Relaxed structures from a DFT study of Mg at the Σ3 (112)[1-10] symmetric tilt grain boundary in fcc Al

They can include metastable forms and reference structures, such as a clean host or a free molecule. Learned potentials proposed many of the starting structures, and made any amorphous part.

A slab (127 Al and 1 Mg atoms), relaxed in r2SCAN with the first 16 atoms held:
128
Lattice="5.6493 6.9189 0 -5.6493 6.9189 0 0 0 38.37" pbc="T T F"
Al -4.946 6.521 17.915
Al -2.121 6.521 17.915
Al 0.703 6.521 17.915
Al 3.528 6.521 17.915
Al -0.709 1.93 18.584
Al -3.533 8.849 18.584
Al -0.709 8.849 18.584
Al 2.116 8.849 18.584
Al -3.533 4.887 19.699
Al -0.709 4.887 19.699
Al 2.116 4.887 19.699
Al -0.709 11.806 19.699
Al -2.121 2.717 20.74
Al 0.703 2.718 20.74
Al -2.121 9.636 20.74
Al 0.703 9.636 20.74
Al 0.727 1.972 6.458
Al -2.098 8.892 6.459
Al 0.726 8.893 6.458
Al 3.55 8.891 6.458
Al -0.687 4.231 7.238
Al 2.138 4.231 7.237
Al -0.687 11.151 7.237
Al 2.138 11.151 7.238
Al -4.926 6.536 7.936
Al -2.102 6.536 7.937
Al 0.723 6.536 7.936
Al 3.547 6.535 7.937
Al -0.685 1.938 8.888
Al -3.509 8.857 8.888
Al -0.684 8.858 8.888
Al 2.14 8.857 8.888
Al -2.099 4.246 9.7
Al 0.726 4.246 9.699
Al -2.099 11.165 9.7
Al 0.726 11.165 9.699
Al -3.515 6.557 10.46
Al -0.69 6.557 10.46
Al 2.134 6.557 10.46
Al 4.959 6.557 10.46
Al 0.72 1.937 11.304
Al -2.105 8.855 11.305
Al 0.72 8.856 11.304
Al 3.545 8.855 11.304
Al -0.699 4.253 12.123
Al 2.126 4.254 12.122
Al -0.699 11.173 12.123
Al 2.126 11.173 12.122
Al -4.939 6.555 12.931
Al -2.114 6.554 12.931
Al 0.71 6.554 12.931
Al 3.535 6.554 12.932
Al -0.702 1.936 13.746
Al -3.526 8.854 13.747
Al -0.702 8.854 13.747
Al 2.124 8.855 13.746
Al -2.117 4.241 14.562
Al 0.708 4.241 14.563
Al -2.117 11.16 14.563
Al 0.708 11.16 14.562
Al -3.531 6.543 15.405
Al -0.706 6.543 15.405
Al 2.118 6.543 15.406
Al 4.943 6.543 15.406
Al 0.704 1.928 16.173
Al -2.12 8.847 16.172
Al 0.704 8.847 16.172
Al 3.529 8.848 16.172
Al -0.704 4.228 16.99
Al 2.12 4.227 16.991
Al -0.704 11.145 16.99
Al 2.121 11.146 16.99
Al -3.531 7.296 21.239
Al -0.707 7.294 21.24
Al 2.117 7.294 21.241
Al 4.942 7.294 21.241
Al -2.123 5.056 22.188
Al 0.701 5.056 22.188
Al 3.526 5.056 22.186
Al 0.703 11.976 22.188
Al -0.709 2.735 23.098
Al 2.116 2.736 23.096
Al -0.708 9.657 23.096
Al 2.116 9.657 23.096
Al -4.942 7.348 23.78
Al -2.117 7.349 23.784
Al 0.705 7.349 23.784
Al 3.53 7.348 23.78
Al -3.526 5.063 24.646
Al -0.704 5.06 24.643
Al 2.119 5.061 24.64
Al -0.703 11.981 24.639
Al 0.71 2.75 25.509
Al -2.115 2.752 25.509
Al -2.113 9.669 25.502
Al 0.71 9.671 25.503
Al -3.519 7.369 26.268
Al -0.7 7.369 26.262
Al 2.12 7.369 26.267
Al 4.95 7.369 26.254
Al -2.103 5.059 27.095
Al 0.719 5.056 27.096
Al 3.542 5.056 27.082
Al 0.72 11.978 27.081
Al 2.131 2.752 27.947
Al -0.693 9.672 27.942
Al 2.136 9.67 27.948
Al -0.689 2.765 27.962
Al -4.925 7.363 28.694
Al -2.086 7.361 28.72
Al 0.715 7.362 28.717
Al 3.552 7.362 28.692
Al -3.51 5.055 29.512
Al -0.685 5.072 29.542
Al 2.141 5.054 29.508
Al -0.684 11.973 29.497
Al -2.119 9.664 30.424
Al 0.736 9.667 30.418
Al -2.086 2.728 30.466
Al 0.705 2.724 30.466
Al -3.554 7.331 31.156
Al 2.185 7.329 31.152
Al 4.965 7.337 31.157
Mg -0.685 7.415 31.47
Al 3.577 5.059 31.947
Al 0.699 11.978 31.948
Al -2.162 5.018 31.958
Al 0.789 5.017 31.952

A slab (128 Al and 1 Mg atoms), relaxed in r2SCAN with the first 16 atoms held:
129
Lattice="5.6493 6.9189 0 -5.6493 6.9189 0 0 0 38.37" pbc="T T F"
Al -4.946 6.521 17.915
Al -2.121 6.521 17.915
Al 0.703 6.521 17.915
Al 3.528 6.521 17.915
Al -0.709 1.93 18.584
Al -3.533 8.849 18.584
Al -0.709 8.849 18.584
Al 2.116 8.849 18.584
Al -3.533 4.887 19.699
Al -0.709 4.887 19.699
Al 2.116 4.887 19.699
Al -0.709 11.806 19.699
Al -2.121 2.717 20.74
Al 0.703 2.718 20.74
Al -2.121 9.636 20.74
Al 0.703 9.636 20.74
Al 0.722 1.979 6.468
Al -2.099 8.899 6.467
Al 0.724 8.899 6.464
Al 3.548 8.899 6.465
Al -0.691 4.238 7.247
Al -0.689 11.159 7.245
Al 2.134 11.159 7.242
Al 2.136 4.237 7.25
Al -4.93 6.543 7.942
Al -2.105 6.542 7.944
Al 0.72 6.543 7.944
Al 3.544 6.543 7.944
Al -0.689 1.944 8.895
Al -3.513 8.863 8.896
Al -0.687 8.865 8.894
Al 2.137 8.864 8.893
Al -2.104 4.253 9.705
Al 0.722 4.253 9.708
Al -2.101 11.173 9.708
Al 0.722 11.173 9.704
Al -3.519 6.562 10.465
Al -0.694 6.563 10.465
Al 2.131 6.564 10.466
Al 4.955 6.564 10.465
Al 0.716 1.941 11.309
Al -2.107 8.862 11.308
Al 0.717 8.863 11.308
Al 3.541 8.861 11.309
Al -0.704 4.259 12.127
Al 2.123 4.26 12.126
Al -0.701 11.179 12.127
Al 2.121 11.178 12.126
Al -4.943 6.558 12.934
Al -2.118 6.558 12.935
Al 0.707 6.559 12.935
Al 3.533 6.558 12.935
Al -0.705 1.938 13.75
Al -3.529 8.859 13.748
Al -0.704 8.859 13.75
Al 2.12 8.857 13.749
Al -2.122 4.245 14.564
Al 0.704 4.245 14.565
Al -2.119 11.164 14.565
Al 0.705 11.165 14.566
Al -3.534 6.545 15.407
Al -0.709 6.545 15.407
Al 2.116 6.545 15.407
Al 4.94 6.545 15.408
Al 0.703 1.93 16.173
Al 0.702 8.848 16.173
Al 3.527 8.848 16.171
Al -2.122 8.85 16.173
Al -0.706 4.227 16.99
Al 2.119 4.228 16.992
Al -0.706 11.147 16.991
Al 2.118 11.146 16.99
Al -0.708 7.296 21.248
Al 2.116 7.293 21.237
Al 4.942 7.294 21.245
Al -3.532 7.298 21.252
Al -2.122 5.055 22.19
Al 0.702 5.052 22.188
Al 3.527 5.054 22.187
Al 0.703 11.974 22.19
Al -0.708 2.733 23.097
Al 2.117 2.73 23.093
Al -0.706 9.65 23.096
Al 2.118 9.65 23.099
Al -4.943 7.345 23.791
Al -2.118 7.345 23.792
Al 0.708 7.345 23.785
Al 3.53 7.344 23.783
Al -3.527 5.052 24.643
Al -0.702 5.056 24.644
Al 2.121 5.058 24.637
Al -0.706 11.975 24.643
Al -2.119 2.742 25.51
Al 0.709 2.744 25.502
Al -2.114 9.663 25.501
Al 0.713 9.661 25.51
Al -3.525 7.365 26.273
Al -0.702 7.361 26.273
Al 2.126 7.359 26.273
Al 4.952 7.362 26.272
Al -2.107 5.049 27.094
Al 0.72 5.052 27.091
Al 3.543 5.052 27.093
Al 0.722 11.967 27.095
Al -0.707 2.748 27.942
Al 2.13 2.758 27.93
Al -0.68 9.667 27.942
Al 2.131 9.666 27.969
Al 0.725 7.349 28.717
Al -4.913 7.364 28.73
Al -2.115 7.362 28.73
Al 3.551 7.351 28.716
Al 2.141 5.035 29.533
Al -3.508 5.051 29.519
Al -0.694 5.051 29.511
Al -0.674 11.97 29.509
Al 0.684 2.737 30.387
Al -2.066 9.655 30.386
Al -2.113 2.717 30.49
Al 0.732 9.634 30.492
Al 2.142 7.314 31.181
Al -0.695 7.351 31.185
Al 4.973 7.351 31.185
Al -3.513 7.371 31.261
Al -2.117 5.075 31.943
Al 0.746 11.993 31.942
Al 0.674 5.082 31.959
Al 3.609 5.079 31.96
Mg 2.138 2.812 32.881

A slab (127 Al and 1 Mg atoms), relaxed in r2SCAN with the first 16 atoms held:
128
Lattice="5.6493 6.9189 0 -5.6493 6.9189 0 0 0 38.37" pbc="T T F"
Al -4.946 6.521 17.915
Al -2.121 6.521 17.915
Al 0.703 6.521 17.915
Al 3.528 6.521 17.915
Al -0.709 1.93 18.584
Al -3.533 8.849 18.584
Al -0.709 8.849 18.584
Al 2.116 8.849 18.584
Al -3.533 4.887 19.699
Al -0.709 4.887 19.699
Al 2.116 4.887 19.699
Al -0.709 11.806 19.699
Al -2.121 2.717 20.74
Al 0.703 2.718 20.74
Al -2.121 9.636 20.74
Al 0.703 9.636 20.74
Al 3.557 9.102 6.352
Al 0.693 1.943 6.453
Al -2.099 8.828 6.454
Al 0.765 8.867 6.46
Al 2.122 4.173 7.227
Al -0.665 11.093 7.229
Al -0.677 4.269 7.253
Al 2.136 11.186 7.256
Mg 3.552 6.59 7.662
Al -4.88 6.528 7.958
Al -2.097 6.543 7.958
Al 0.685 6.532 7.955
Al -0.692 1.958 8.869
Al -3.504 8.854 8.89
Al -0.685 8.855 8.895
Al 2.155 8.877 8.87
Al 0.734 4.246 9.704
Al -2.095 4.253 9.71
Al -2.094 11.177 9.685
Al 0.729 11.164 9.708
Al 2.15 6.562 10.44
Al 4.958 6.562 10.439
Al -3.507 6.559 10.477
Al -0.683 6.562 10.477
Al 0.72 1.935 11.306
Al -2.099 8.866 11.308
Al 0.728 8.856 11.307
Al 3.547 8.859 11.304
Al -0.695 4.254 12.135
Al 2.131 4.256 12.124
Al -0.694 11.175 12.122
Al 2.129 11.174 12.133
Al -4.941 6.555 12.928
Al -2.11 6.556 12.939
Al 0.722 6.554 12.931
Al 3.54 6.557 12.929
Al -0.699 1.935 13.744
Al -3.524 8.856 13.741
Al -0.698 8.854 13.745
Al 2.126 8.852 13.747
Al -2.115 4.24 14.565
Al 0.712 4.24 14.559
Al -2.115 11.16 14.563
Al 0.708 11.159 14.565
Al -3.531 6.543 15.406
Al -0.704 6.542 15.406
Al 2.121 6.543 15.404
Al 4.946 6.545 15.404
Al 0.705 1.928 16.169
Al -2.12 8.845 16.172
Al 0.705 8.846 16.171
Al 3.53 8.848 16.17
Al -0.703 4.227 16.991
Al 2.122 4.226 16.99
Al -0.703 11.145 16.992
Al 2.118 11.146 16.991
Al -3.532 7.295 21.244
Al -0.708 7.295 21.242
Al 2.117 7.294 21.241
Al 4.942 7.294 21.24
Al -2.122 5.056 22.188
Al 0.702 5.056 22.188
Al 3.527 5.056 22.188
Al 0.702 11.975 22.188
Al -0.708 2.736 23.097
Al 2.117 2.737 23.098
Al -0.708 9.656 23.097
Al 2.116 9.655 23.097
Al -4.944 7.349 23.782
Al -2.118 7.349 23.783
Al 0.706 7.35 23.781
Al 3.531 7.35 23.781
Al -3.528 5.062 24.641
Al -0.704 5.062 24.642
Al 2.121 5.062 24.641
Al -0.704 11.981 24.641
Al -2.116 2.753 25.51
Al 0.709 2.753 25.51
Al -2.116 9.673 25.51
Al 0.709 9.672 25.51
Al -3.525 7.371 26.264
Al -0.7 7.372 26.264
Al 2.124 7.372 26.264
Al 4.949 7.372 26.265
Al -2.104 5.059 27.093
Al 0.72 5.059 27.093
Al 3.545 5.059 27.093
Al 0.72 11.978 27.093
Al -0.693 2.759 27.959
Al 2.132 2.76 27.959
Al -0.693 9.678 27.959
Al 2.132 9.678 27.959
Al -4.924 7.369 28.699
Al -2.099 7.369 28.699
Al 0.725 7.369 28.698
Al 3.55 7.369 28.699
Al -3.507 5.058 29.512
Al -0.682 5.059 29.512
Al 2.142 5.059 29.512
Al -0.683 11.978 29.512
Al -2.103 2.741 30.48
Al 0.721 2.741 30.481
Al -2.104 9.659 30.479
Al 0.721 9.659 30.48
Al -3.509 7.354 31.155
Al -0.685 7.354 31.155
Al 2.139 7.354 31.154
Al 4.965 7.354 31.154
Al -2.096 5.097 31.949
Al 0.728 5.097 31.949
Al 3.552 5.097 31.948
Al 0.729 12.015 31.947
